Relaxed point defects in WSe4HfCl2 (C2)

Each is one defect in a periodic cell, named by the atoms that it adds and removes. Nearby atoms may have rearranged, and its site needn't be the most stable one. Unless it was free, the lattice is the bulk crystal's, which may come from another functional.

One Hf vacancy (Cl24Hf11Se48W12, charge -2), relaxed in r2SCAN+rVV10:
95
Lattice="-9.8027 -5.8771 0.0111 -9.8027 5.8771 0.0111 2.5949 0 -19.7535" pbc="T T T"
W -7.204 -5.818 -19.706
W -12.105 -2.882 -19.706
W -8.838 -2.882 -19.702
W -5.57 -2.882 -19.71
W -2.303 -2.882 -19.712
W -13.742 0.063 -19.703
W -10.474 0.061 -19.703
W -7.204 0.067 -19.709
W -3.937 0.06 -19.715
W -0.666 0.064 -19.712
W -8.835 2.997 -19.7
W -5.571 2.994 -19.705
Se -12.113 -0.937 -18.051
Se -8.833 -0.928 -18.053
Se -5.575 -0.934 -18.059
Se -2.298 -0.931 -18.06
Se -3.932 2.005 -18.057
Se -10.47 -3.867 -18.042
Se -7.2 -3.871 -18.045
Se -15.368 -0.932 -18.041
Se -13.736 2.006 -18.038
Se -10.469 2.01 -18.044
Se -7.2 2.008 -18.036
Se -8.837 4.943 -18.043
Se -10.503 -0.076 -15.184
Se -3.963 -0.064 -15.141
Se -16.914 -0.133 -14.867
Cl -4.79 3.244 -14.788
Cl -8.412 -2.499 -14.578
Cl -5.211 -3.31 -14.543
Cl -8.643 2.544 -14.536
Cl -11.794 3.352 -14.524
Cl -11.501 -3.507 -14.45
Se -12.429 -0.02 -13.876
Se -5.92 0.045 -13.868
Se 0.819 -0.093 -13.658
Hf -10.477 -1.708 -13.063
Hf -10.452 1.777 -13.056
Hf -7.227 -4.077 -13.039
Hf -3.994 -1.697 -13.01
Hf -4.021 1.784 -13.046
Se -15.241 -0.069 -12.387
Se -8.539 0.045 -12.239
Se -2.04 -0.016 -12.206
Cl -12.482 -2.531 -11.564
Cl -12.748 2.395 -11.623
Cl -5.862 2.571 -11.642
Cl -9.254 -3.313 -11.55
Cl -6.048 -2.487 -11.521
Cl -9.636 3.248 -11.371
Se -17.092 -0.08 -11.122
Se -10.473 -0.058 -10.923
Se -3.957 -0.038 -10.879
Se -13.068 -0.041 -8.871
Se -6.533 -0.023 -8.888
Se -0.017 -0.038 -8.882
Cl -7.724 -3.403 -8.209
Cl -10.992 -2.56 -8.196
Cl -4.46 -2.562 -8.211
Cl -11.004 2.481 -8.192
Cl -4.455 2.491 -8.207
Cl -7.731 3.323 -8.216
Se -8.46 -0.037 -7.553
Se -14.997 -0.039 -7.547
Se -1.929 -0.037 -7.538
Hf -6.517 -1.745 -6.761
Hf -6.52 1.682 -6.761
Hf -9.788 -4.204 -6.741
Hf -13.055 -1.751 -6.74
Hf -13.055 1.674 -6.742
Hf -9.789 4.123 -6.746
Se -17.645 -0.039 -5.906
Se -11.109 -0.037 -5.903
Se -4.574 -0.032 -5.927
Cl -5.305 -3.384 -5.252
Cl -11.836 -3.385 -5.233
Cl -8.572 -2.563 -5.247
Cl -8.57 2.488 -5.249
Cl -11.843 3.309 -5.23
Cl -5.309 3.311 -5.245
Se -13.059 -0.042 -4.614
Se -6.517 -0.039 -4.63
Se 0.021 -0.045 -4.625
Se -9.803 -3.868 -1.606
Se -6.535 -3.868 -1.618
Se -14.707 -0.931 -1.603
Se -11.43 -0.936 -1.601
Se -8.173 -0.932 -1.61
Se -4.891 -0.936 -1.609
Se -1.635 -0.933 -1.612
Se -13.068 2.011 -1.602
Se -9.803 2.01 -1.611
Se -6.536 2.01 -1.614
Se -3.266 2.006 -1.62
Se -8.163 4.938 -1.605

One Hf vacancy (Cl24Hf11Se48W12, charge -1, atomic moments summing to 0.7 μB), loosely relaxed in r2SCAN+rVV10:
95
Lattice="-9.8027 -5.8771 0.0111 -9.8027 5.8771 0.0111 2.5949 0 -19.7535" pbc="T T T"
W -7.202 -5.817 -19.708
W -12.101 -2.884 -19.708
W -8.836 -2.883 -19.702
W -5.568 -2.883 -19.709
W -2.301 -2.882 -19.713
W -13.739 0.064 -19.702
W -10.471 0.062 -19.706
W -7.202 0.069 -19.708
W -3.934 0.059 -19.717
W -0.663 0.064 -19.713
W -8.833 2.997 -19.702
W -5.569 2.995 -19.706
Se -12.109 -0.938 -18.057
Se -8.831 -0.928 -18.055
Se -5.572 -0.935 -18.062
Se -2.296 -0.931 -18.063
Se -3.929 2.004 -18.063
Se -10.467 -3.869 -18.044
Se -7.198 -3.872 -18.047
Se -15.367 -0.931 -18.044
Se -13.733 2.007 -18.041
Se -10.466 2.011 -18.048
Se -7.198 2.01 -18.04
Se -8.834 4.944 -18.047
Se -10.514 -0.086 -15.171
Se -3.953 -0.059 -15.133
Se -16.926 -0.138 -14.875
Cl -4.784 3.282 -14.816
Cl -5.218 -3.312 -14.555
Cl -8.412 -2.499 -14.572
Cl -11.51 -3.508 -14.465
Cl -8.654 2.531 -14.522
Cl -11.805 3.325 -14.53
Se -5.898 0.054 -13.865
Se -12.405 -0.036 -13.845
Se 0.813 -0.092 -13.66
Hf -10.472 -1.748 -13.06
Hf -4.032 1.839 -13.087
Hf -7.231 -4.088 -13.04
Hf -4.004 -1.731 -13.014
Hf -10.443 1.839 -13.017
Se -15.244 -0.071 -12.392
Se -8.566 0.043 -12.26
Se -2.054 -0.042 -12.228
Cl -5.863 2.559 -11.667
Cl -12.477 -2.56 -11.558
Cl -12.744 2.396 -11.61
Cl -9.256 -3.321 -11.54
Cl -6.057 -2.48 -11.534
Cl -9.629 3.277 -11.344
Se -17.078 -0.069 -11.105
Se -10.475 -0.053 -10.935
Se -3.949 -0.04 -10.902
Se -13.08 -0.042 -8.863
Se -6.546 -0.021 -8.879
Se -0.016 -0.034 -8.878
Cl -7.726 -3.398 -8.21
Cl -10.995 -2.558 -8.198
Cl -4.463 -2.559 -8.212
Cl -11.007 2.48 -8.193
Cl -4.46 2.49 -8.207
Cl -7.733 3.32 -8.215
Se -15.002 -0.039 -7.536
Se -8.465 -0.038 -7.545
Se -1.93 -0.036 -7.541
Hf -6.519 -1.749 -6.75
Hf -9.786 -4.199 -6.737
Hf -13.056 -1.755 -6.731
Hf -13.056 1.677 -6.733
Hf -6.521 1.687 -6.749
Hf -9.788 4.12 -6.741
Se -17.647 -0.039 -5.91
Se -11.115 -0.037 -5.905
Se -4.579 -0.033 -5.928
Cl -11.834 -3.387 -5.233
Cl -5.304 -3.384 -5.248
Cl -8.57 -2.564 -5.243
Cl -8.57 2.49 -5.244
Cl -11.841 3.311 -5.23
Cl -5.307 3.31 -5.239
Se -13.057 -0.042 -4.608
Se -6.517 -0.039 -4.625
Se 0.021 -0.044 -4.627
Se -9.8 -3.868 -1.607
Se -6.533 -3.869 -1.618
Se -14.705 -0.931 -1.603
Se -11.427 -0.936 -1.6
Se -8.171 -0.932 -1.609
Se -4.889 -0.936 -1.61
Se -1.633 -0.932 -1.613
Se -13.065 2.012 -1.603
Se -9.8 2.01 -1.612
Se -6.534 2.01 -1.615
Se -3.262 2.006 -1.621
Se -8.16 4.94 -1.606

One W vacancy (Cl24Hf12Se48W11, charge +2, atomic moments summing to 1.5 μB), relaxed in r2SCAN+rVV10:
95
Lattice="-9.8027 -5.8771 0.0111 -9.8027 5.8771 0.0111 2.5949 0 -19.7535" pbc="T T T"
W -5.536 -1.975 -19.738
W -10.489 0.986 -19.733
Se -8.783 0.047 -18.181
Se -5.66 0.042 -18.205
Se -7.205 3.12 -18.159
Se -10.512 -2.889 -18.064
Se -7.209 -2.877 -18.075
Se -3.897 -2.902 -18.07
Se -12.128 0.033 -18.089
Se -2.297 0.034 -18.09
Se -15.355 0.137 -18.051
Se 0.941 0.145 -18.071
Se -10.415 2.973 -18.099
Se -3.995 2.97 -18.12
Se -4.088 -0.582 -15.363
Se -10.479 -0.598 -15.271
Se -7.267 5.219 -15.245
Cl -5.238 -3.977 -14.657
Cl -1.961 1.923 -14.674
Cl -11.776 2.732 -14.662
Cl -8.488 -3.154 -14.626
Cl -8.486 1.922 -14.618
Cl -5.238 2.748 -14.633
Se -12.445 -0.615 -13.999
Se -5.945 -0.617 -13.956
Se 0.594 -0.62 -13.964
Hf -4.018 -2.354 -13.177
Hf -4.018 1.127 -13.172
Hf -7.276 -4.774 -13.125
Hf -10.538 -2.347 -13.142
Hf -10.54 1.122 -13.142
Hf -7.279 3.535 -13.104
Se -2.087 -0.615 -12.455
Se -15.134 -0.612 -12.323
Se -8.617 -0.612 -12.332
Cl -9.338 -3.979 -11.657
Cl -12.602 -3.138 -11.681
Cl -6.063 -3.122 -11.677
Cl -12.611 1.909 -11.683
Cl -6.056 1.892 -11.657
Cl -9.343 2.744 -11.642
Se -17.041 -0.606 -10.974
Se -10.54 -0.615 -11.014
Se -3.946 -0.619 -11.044
Se 0.036 -0.605 -8.757
Se -13.06 -0.618 -8.686
Se -6.465 -0.614 -8.718
Cl -7.667 -3.978 -8.074
Cl -10.942 -3.12 -8.054
Cl -4.404 -3.137 -8.05
Cl -10.949 1.892 -8.074
Cl -7.662 2.746 -8.089
Cl -4.395 1.91 -8.049
Se -8.388 -0.611 -7.401
Se -1.871 -0.611 -7.409
Se -14.918 -0.614 -7.274
Hf -9.729 -4.773 -6.607
Hf -12.987 -2.353 -6.554
Hf -6.468 -2.345 -6.59
Hf -12.988 1.129 -6.559
Hf -6.466 1.123 -6.59
Hf -9.726 3.536 -6.628
Se -17.6 -0.618 -5.766
Se -11.061 -0.616 -5.774
Se -4.56 -0.614 -5.732
Cl -11.768 -3.976 -5.074
Cl -8.518 -3.153 -5.106
Cl -15.045 1.924 -5.057
Cl -8.52 1.923 -5.114
Cl -11.768 2.75 -5.098
Cl -5.23 2.733 -5.07
Se -6.527 -0.597 -4.462
Se -9.741 5.22 -4.487
Se -12.918 -0.58 -4.366
Se -13.115 -2.903 -1.666
Se -9.803 -2.877 -1.662
Se -6.499 -2.889 -1.673
Se -17.952 0.145 -1.665
Se -1.656 0.137 -1.686
Se -14.715 0.034 -1.647
Se -8.228 0.046 -1.558
Se -4.883 0.033 -1.647
Se -13.017 2.971 -1.618
Se -6.597 2.973 -1.638
Se -9.807 3.121 -1.579
Se -11.352 0.041 -1.532
W -9.803 -4.798 0.008
W -11.476 -1.975 0
W -14.728 -1.911 0.01
W -4.879 -1.911 0.007
W -6.523 0.986 -0.005
W -16.324 1.071 0.012
W -3.282 1.07 0.005
W -11.444 4.14 0.014
W -8.163 4.14 0.002

One W vacancy (Cl24Hf12Se48W11, charge +4), relaxed in r2SCAN+rVV10:
95
Lattice="-9.8027 -5.8771 0.0111 -9.8027 5.8771 0.0111 2.5949 0 -19.7535" pbc="T T T"
W -11.165 2.296 -19.651
W -6.29 -0.419 -19.646
W -2.997 -0.424 -19.609
Se -6.142 -4.483 -18.497
Se -14.461 -1.488 -18.165
Se -9.516 -4.519 -18.12
Se -11.152 -1.581 -18.088
Se -7.882 -1.647 -18.123
Se -9.494 1.315 -18.063
Se -12.807 1.378 -18.117
Se -7.917 4.296 -18.113
Se -1.365 -1.565 -18.042
Se -6.29 1.496 -18.012
Se -2.974 1.534 -18.032
Se -4.658 -1.392 -17.882
Se -4.369 -0.044 -15.651
Se -7.735 -5.576 -15.291
Se -11.076 0.298 -15.229
Cl -5.705 -3.148 -14.713
Cl -12.338 -3.039 -14.601
Cl -2.4 -2.349 -14.635
Cl -8.997 -2.237 -14.64
Cl -8.931 2.767 -14.615
Cl -5.706 3.633 -14.632
Se -6.178 0.271 -14.21
Se 0.097 0.263 -14.048
Se -12.946 0.266 -13.836
Hf -7.781 -3.887 -13.164
Hf -4.479 -1.571 -13.241
Hf -7.785 4.457 -13.152
Hf -10.985 -1.431 -13.097
Hf -10.984 1.984 -13.079
Hf -4.482 2.204 -13.001
Se -2.657 0.309 -12.592
Se -9.031 0.264 -12.354
Se -15.639 0.279 -12.328
Cl -6.541 -2.213 -11.763
Cl -9.833 -3.123 -11.671
Cl -6.571 2.764 -11.67
Cl -9.814 3.677 -11.654
Cl -13.061 2.831 -11.626
Cl -13.052 -2.213 -11.5
Se -4.451 0.256 -11.109
Se -17.566 0.294 -11.009
Se -10.898 0.268 -10.948
Se -13.671 0.411 -8.746
Se -7.091 0.417 -8.732
Se -0.625 0.435 -8.648
Cl -11.583 2.911 -8.189
Cl -11.564 -2.122 -8.074
Cl -4.999 -2.063 -8.081
Cl -5.003 2.895 -8.079
Cl -8.279 3.789 -8.072
Cl -8.299 -2.956 -8.024
Se -15.591 0.42 -7.418
Se -9.006 0.42 -7.395
Se -2.364 0.406 -7.099
Hf -10.351 4.381 -6.693
Hf -13.646 -1.298 -6.614
Hf -7.052 -1.294 -6.601
Hf -13.652 2.129 -6.618
Hf -7.052 2.117 -6.591
Hf -10.325 -3.607 -6.519
Se -11.711 0.423 -5.793
Se -8.591 -5.488 -5.671
Se -5.128 0.422 -5.723
Cl -12.39 -2.864 -5.056
Cl -5.87 -2.943 -5.118
Cl -9.126 2.938 -5.081
Cl -12.316 3.741 -5.1
Cl -5.885 3.788 -5.123
Cl -9.093 -2.055 -5.049
Se -13.661 0.437 -4.5
Se -7.092 0.393 -4.462
Se -10.225 -5.238 -4.02
Se -8.962 -4.6 -1.853
Se -13.713 -1.621 -1.692
Se -2.437 1.3 -1.71
Se -8.873 1.377 -1.655
Se -10.616 4.193 -1.713
Se -7.237 4.281 -1.71
Se -10.446 -1.55 -1.641
Se -4.089 -1.61 -1.557
Se -15.445 1.303 -1.561
Se -12.159 1.349 -1.623
Se -5.616 1.372 -1.634
Se -7.246 -1.656 -1.241
W -10.579 -3.58 -0.118
W -15.325 -0.629 -0.064
W -8.98 5.193 -0.117
W -12.126 -0.606 0
W -2.354 -0.609 -0.009
W -10.505 2.343 0.012
W -7.244 2.374 0.007
W -3.963 2.365 -0.009

One W vacancy (Cl24Hf12Se48W11, charge -2), relaxed in r2SCAN+rVV10:
95
Lattice="-9.8027 -5.8771 0.0111 -9.8027 5.8771 0.0111 2.5949 0 -19.7535" pbc="T T T"
W -8.997 -2.59 -19.707
W -2.279 -2.621 -19.742
W -0.679 0.396 -19.744
W -8.808 3.392 -19.725
W -10.484 0.348 -19.628
Se -5.698 -0.639 -18.359
Se -4.014 2.252 -18.151
Se -3.895 -3.581 -18.064
Se -7.191 -3.476 -18.135
Se -12.18 -0.68 -18.088
Se -15.37 -0.556 -18.073
Se -2.342 -0.634 -18.133
Se 0.945 -0.552 -18.092
Se -10.431 2.323 -18.051
Se -7.196 2.421 -18.1
Se -10.553 -3.593 -18.024
Se -8.936 -0.68 -17.943
Se -10.618 -0.268 -15.3
Se -17.116 -0.207 -15.168
Se -4.127 -0.226 -15.246
Cl -5.298 -3.568 -14.566
Cl -8.558 -2.76 -14.587
Cl -8.563 2.319 -14.59
Cl -2.052 2.295 -14.603
Cl -5.299 3.142 -14.575
Cl -11.833 3.154 -14.602
Se -12.572 -0.193 -13.892
Se -6.042 -0.212 -13.892
Se 0.519 -0.212 -13.916
Hf -7.347 -4.379 -13.071
Hf -10.626 -1.915 -13.145
Hf -4.084 -1.919 -13.109
Hf -10.619 1.484 -13.146
Hf -4.091 1.495 -13.109
Hf -7.348 3.953 -13.083
Se -8.666 -0.218 -12.329
Se -2.126 -0.208 -12.32
Se -15.183 -0.215 -12.238
Cl -9.411 -3.549 -11.626
Cl -12.672 -2.743 -11.63
Cl -6.131 -2.731 -11.601
Cl -12.661 2.327 -11.629
Cl -6.136 2.306 -11.607
Cl -9.41 3.123 -11.63
Se -10.589 -0.212 -10.989
Se -4.04 -0.212 -10.963
Se -17.144 -0.219 -10.93
Se -12.965 -0.213 -8.771
Se 0.138 -0.22 -8.806
Se -6.416 -0.212 -8.749
Cl -7.595 -3.551 -8.11
Cl -10.875 -2.732 -8.133
Cl -4.334 -2.744 -8.105
Cl -10.869 2.304 -8.128
Cl -4.345 2.327 -8.107
Cl -7.596 3.122 -8.106
Se -1.822 -0.216 -7.497
Se -14.879 -0.209 -7.415
Se -8.339 -0.219 -7.408
Hf -9.659 -4.381 -6.665
Hf -9.657 3.952 -6.652
Hf -12.922 -1.92 -6.625
Hf -6.38 -1.916 -6.592
Hf -12.915 1.494 -6.625
Hf -6.387 1.484 -6.591
Se -17.524 -0.213 -5.819
Se -10.965 -0.213 -5.842
Se -4.434 -0.194 -5.844
Cl -11.707 -3.569 -5.168
Cl -11.707 3.142 -5.159
Cl -8.448 -2.76 -5.149
Cl -14.954 2.296 -5.132
Cl -8.443 2.318 -5.145
Cl -5.173 3.153 -5.134
Se 0.111 -0.207 -4.567
Se -12.88 -0.227 -4.489
Se -6.387 -0.267 -4.437
Se -8.073 -0.683 -1.793
Se -13.118 -3.582 -1.668
Se -6.458 -3.594 -1.708
Se -1.641 -0.559 -1.657
Se -6.583 2.323 -1.679
Se -9.821 -3.478 -1.598
Se -4.832 -0.68 -1.643
Se -17.958 -0.554 -1.638
Se -14.67 -0.634 -1.598
Se -12.997 2.253 -1.579
Se -9.816 2.408 -1.614
Se -11.316 -0.641 -1.375
W -6.528 0.347 -0.104
W -9.804 -5.47 0.012
W -14.733 -2.621 0.011
W -8.015 -2.589 -0.026
W -16.332 0.396 0.012
W -8.204 3.392 -0.001

One W vacancy (Cl24Hf12Se48W11, charge -4), loosely relaxed in r2SCAN+rVV10:
95
Lattice="-9.8027 -5.8771 0.0111 -9.8027 5.8771 0.0111 2.5949 0 -19.7535" pbc="T T T"
W -13.686 0.025 -19.7
W -12.05 2.828 -19.691
Se -5.497 -0.941 -18.297
Se -7.116 -3.888 -18.2
Se -2.365 -0.983 -18.159
Se -10.439 -3.906 -18.111
Se -12.028 -0.979 -18.089
Se -8.722 -0.98 -18.128
Se -15.367 -0.909 -18.088
Se -10.359 1.937 -18.067
Se -7.155 2.004 -18.121
Se -3.908 2.078 -18.083
Se -8.861 4.911 -18.089
Se -13.563 1.888 -17.945
Se -17.119 -0.011 -15.057
Se -3.945 -0.032 -15.094
Se -10.549 -0.027 -14.975
Cl -5.231 -3.404 -14.455
Cl -5.229 3.356 -14.469
Cl -11.748 -3.321 -14.388
Cl -8.508 -2.582 -14.4
Cl -8.504 2.531 -14.404
Cl -11.739 3.272 -14.385
Se -6.027 -0.023 -13.829
Se -12.488 -0.024 -13.651
Se 0.565 -0.025 -13.744
Hf -4.033 -1.726 -13.01
Hf -4.034 1.674 -13.011
Hf -7.28 -4.197 -12.936
Hf -7.282 4.154 -12.943
Hf -10.516 -1.686 -12.807
Hf -10.517 1.637 -12.809
Se -15.105 -0.025 -12.159
Se -8.506 -0.023 -12.205
Se -2.081 -0.024 -12.171
Cl -12.618 -2.613 -11.452
Cl -6.075 -2.543 -11.502
Cl -6.074 2.498 -11.512
Cl -12.618 2.564 -11.451
Cl -9.32 -3.41 -11.429
Cl -9.32 3.362 -11.433
Se -4.032 -0.025 -10.872
Se -17.037 -0.027 -10.786
Se -10.661 -0.023 -10.593
Se -12.944 -0.021 -9.131
Se -6.555 -0.023 -8.869
Se 0.08 -0.021 -8.886
Cl -10.971 -2.599 -8.282
Cl -4.465 -2.498 -8.267
Cl -4.467 2.46 -8.268
Cl -10.974 2.559 -8.279
Cl -7.702 -3.354 -8.2
Cl -7.703 3.31 -8.203
Se -1.904 -0.02 -7.6
Se -15.084 -0.021 -7.508
Se -8.475 -0.022 -7.509
Hf -13.07 -1.682 -6.912
Hf -13.073 1.642 -6.912
Hf -9.755 -4.193 -6.739
Hf -6.501 -1.719 -6.717
Hf -6.501 1.674 -6.724
Hf -9.754 4.156 -6.741
Se -11.097 -0.019 -6.08
Se -4.543 -0.018 -5.961
Se -17.574 -0.023 -5.896
Cl -5.27 -3.364 -5.301
Cl -11.846 -3.315 -5.35
Cl -11.843 3.274 -5.343
Cl -5.277 3.321 -5.3
Cl -8.563 -2.539 -5.242
Cl -8.558 2.495 -5.245
Se -13.02 -0.022 -4.739
Se -0.058 -0.017 -4.681
Se -6.481 -0.028 -4.572
Se -8.131 -0.738 -1.793
Se -9.804 -3.924 -1.665
Se -11.379 -0.979 -1.684
Se -1.666 -0.969 -1.68
Se -3.262 1.958 -1.671
Se -9.78 2.077 -1.683
Se -6.504 2.112 -1.715
Se -4.96 -1.033 -1.579
Se -14.659 -0.933 -1.631
Se -13.014 1.959 -1.64
Se -8.135 4.996 -1.637
Se -6.517 -3.878 -1.524
W -9.785 0.105 -0.079
W -9.846 -5.83 -0.012
W -14.673 -2.893 -0.003
W -11.384 -2.933 -0.028
W -12.982 0.015 0.007
W -3.27 0.013 -0.008
W -6.581 0.216 -0.039
W -11.398 2.991 0.003
W -8.13 3.038 -0.014

One W vacancy (Cl24Hf12Se48W11, charge -6), relaxed in r2SCAN+rVV10:
95
Lattice="-9.8027 -5.8771 0.0111 -9.8027 5.8771 0.0111 2.5949 0 -19.7535" pbc="T T T"
W -13.722 0.013 -19.701
W -12.081 2.818 -19.698
Se -7.131 -3.888 -18.2
Se -2.395 -0.996 -18.151
Se -5.529 -0.871 -18.198
Se -10.464 -3.913 -18.103
Se -12.053 -0.971 -18.079
Se -8.75 -0.99 -18.118
Se -15.388 -0.918 -18.075
Se -10.388 1.939 -18.063
Se -7.185 2.022 -18.104
Se -3.926 2.084 -18.063
Se -8.88 4.918 -18.076
Se -13.607 1.896 -17.965
Se -17.014 -0.015 -14.955
Se -3.955 -0.025 -14.973
Se -10.478 -0.025 -14.949
Cl -8.467 -2.59 -14.351
Cl -8.467 2.545 -14.354
Cl -5.198 3.289 -14.36
Cl -11.736 -3.333 -14.346
Cl -5.199 -3.334 -14.348
Cl -11.732 3.286 -14.345
Se -12.524 -0.023 -13.669
Se -5.986 -0.022 -13.683
Se 0.547 -0.021 -13.702
Hf -7.254 -4.229 -12.839
Hf -10.524 -1.69 -12.822
Hf -3.988 -1.689 -12.837
Hf -10.526 1.645 -12.824
Hf -3.988 1.642 -12.836
Hf -7.256 4.19 -12.842
Se -15.049 -0.022 -12.152
Se -8.521 -0.021 -12.159
Se -1.984 -0.024 -12.174
Cl -9.325 -3.368 -11.406
Cl -12.593 -2.562 -11.4
Cl -6.061 -2.558 -11.41
Cl -12.595 2.514 -11.4
Cl -6.061 2.515 -11.417
Cl -9.326 3.324 -11.41
Se -17.145 -0.023 -10.653
Se -4.089 -0.022 -10.651
Se -10.622 -0.022 -10.64
Se -12.935 -0.022 -9.076
Se -6.412 -0.022 -9.084
Se 0.121 -0.021 -9.074
Cl -7.696 -3.366 -8.317
Cl -10.963 -2.559 -8.316
Cl -4.433 -2.555 -8.326
Cl -10.965 2.518 -8.313
Cl -4.433 2.515 -8.325
Cl -7.698 3.323 -8.317
Se -15.046 -0.022 -7.56
Se -8.515 -0.021 -7.552
Se -1.953 -0.02 -7.586
Hf -9.761 -4.226 -6.884
Hf -13.037 -1.687 -6.895
Hf -6.508 -1.686 -6.893
Hf -13.041 1.647 -6.895
Hf -6.507 1.643 -6.897
Hf -9.761 4.187 -6.886
Se -4.514 -0.019 -6.063
Se -17.566 -0.023 -6.032
Se -11.037 -0.019 -6.041
Cl -11.828 -3.333 -5.379
Cl -5.288 -3.328 -5.384
Cl -8.556 -2.586 -5.368
Cl -8.555 2.544 -5.368
Cl -11.828 3.291 -5.371
Cl -5.292 3.286 -5.379
Se -13.089 -0.022 -4.767
Se -0.01 -0.019 -4.778
Se -6.522 -0.02 -4.748
Se -9.826 -3.932 -1.67
Se -11.389 -0.983 -1.666
Se -1.687 -0.967 -1.678
Se -8.157 -0.745 -1.731
Se -3.288 1.954 -1.661
Se -9.802 2.071 -1.665
Se -6.525 2.102 -1.703
Se -4.998 -1.031 -1.577
Se -14.68 -0.939 -1.624
Se -13.03 1.955 -1.638
Se -8.16 4.979 -1.641
Se -6.534 -3.894 -1.543
W -9.854 -5.842 -0.007
W -11.401 -2.95 -0.021
W -14.697 -2.891 0.008
W -13.004 0.013 0.014
W -3.296 0.007 -0.002
W -9.803 0.108 -0.044
W -6.611 0.213 -0.015
W -11.424 2.998 0.011
W -8.149 3.036 -0.001

One W vacancy (Cl24Hf12Se48W11, charge +3, atomic moments summing to 0.9 μB), relaxed in r2SCAN+rVV10:
95
Lattice="-9.8027 -5.8771 0.0111 -9.8027 5.8771 0.0111 2.5949 0 -19.7535" pbc="T T T"
W -11.157 2.287 -19.686
W -6.326 -0.449 -19.645
W -3.025 -0.405 -19.647
Se -6.149 -4.491 -18.503
Se -14.468 -1.479 -18.172
Se -9.529 -4.522 -18.125
Se -11.158 -1.582 -18.097
Se -7.914 -1.638 -18.104
Se -1.397 -1.581 -18.08
Se -9.503 1.324 -18.076
Se -12.794 1.358 -18.136
Se -7.944 4.293 -18.112
Se -6.302 1.492 -18.035
Se -2.986 1.529 -18.044
Se -4.667 -1.425 -17.941
Se -4.388 -0.076 -15.668
Se -7.729 -5.586 -15.273
Se -11.051 0.276 -15.197
Cl -5.703 -3.162 -14.697
Cl -12.326 -3.054 -14.589
Cl -2.387 -2.358 -14.625
Cl -8.99 -2.245 -14.611
Cl -8.92 2.749 -14.594
Cl -5.698 3.628 -14.624
Se -6.18 0.266 -14.202
Se 0.1 0.251 -14.036
Se -12.948 0.255 -13.838
Hf -4.473 -1.567 -13.245
Hf -7.776 -3.901 -13.15
Hf -10.989 -1.436 -13.077
Hf -10.984 1.966 -13.066
Hf -7.779 4.448 -13.144
Hf -4.478 2.173 -13.013
Se -2.645 0.296 -12.581
Se -15.63 0.268 -12.308
Se -9.031 0.253 -12.302
Cl -6.536 -2.221 -11.755
Cl -9.832 -3.136 -11.654
Cl -6.564 2.749 -11.67
Cl -13.062 2.825 -11.625
Cl -9.813 3.668 -11.644
Cl -13.059 -2.233 -11.499
Se -4.44 0.245 -11.095
Se -17.561 0.28 -10.994
Se -10.925 0.26 -10.928
Se -13.657 0.422 -8.752
Se -7.086 0.428 -8.738
Se -0.626 0.443 -8.656
Cl -11.569 2.932 -8.167
Cl -11.557 -2.12 -8.063
Cl -4.994 -2.058 -8.084
Cl -5.002 2.91 -8.082
Cl -8.28 3.799 -8.063
Cl -8.294 -2.949 -8.026
Se -15.583 0.432 -7.428
Se -9.006 0.43 -7.406
Se -2.373 0.417 -7.111
Hf -10.344 4.421 -6.663
Hf -13.635 -1.284 -6.615
Hf -7.049 -1.282 -6.605
Hf -13.64 2.136 -6.618
Hf -7.05 2.124 -6.592
Hf -10.319 -3.621 -6.507
Se -11.699 0.432 -5.8
Se -8.56 -5.48 -5.679
Se -5.123 0.432 -5.732
Cl -12.391 -2.858 -5.061
Cl -5.864 -2.932 -5.124
Cl -9.089 -2.041 -5.061
Cl -9.123 2.944 -5.081
Cl -12.319 3.753 -5.099
Cl -5.878 3.799 -5.131
Se -13.65 0.447 -4.504
Se -7.086 0.402 -4.47
Se -10.213 -5.222 -4.04
Se -8.946 -4.579 -1.796
Se -13.717 -1.623 -1.693
Se -10.464 -1.543 -1.653
Se -2.428 1.311 -1.708
Se -5.621 1.396 -1.653
Se -10.625 4.203 -1.721
Se -7.249 4.305 -1.7
Se -4.095 -1.609 -1.58
Se -15.43 1.294 -1.587
Se -12.149 1.345 -1.639
Se -8.881 1.37 -1.648
Se -7.232 -1.662 -1.243
W -10.587 -3.54 -0.108
W -15.322 -0.627 -0.064
W -9.013 5.206 -0.107
W -12.128 -0.603 -0.002
W -2.367 -0.607 -0.019
W -10.516 2.354 0.001
W -7.25 2.383 0
W -3.97 2.362 -0.015
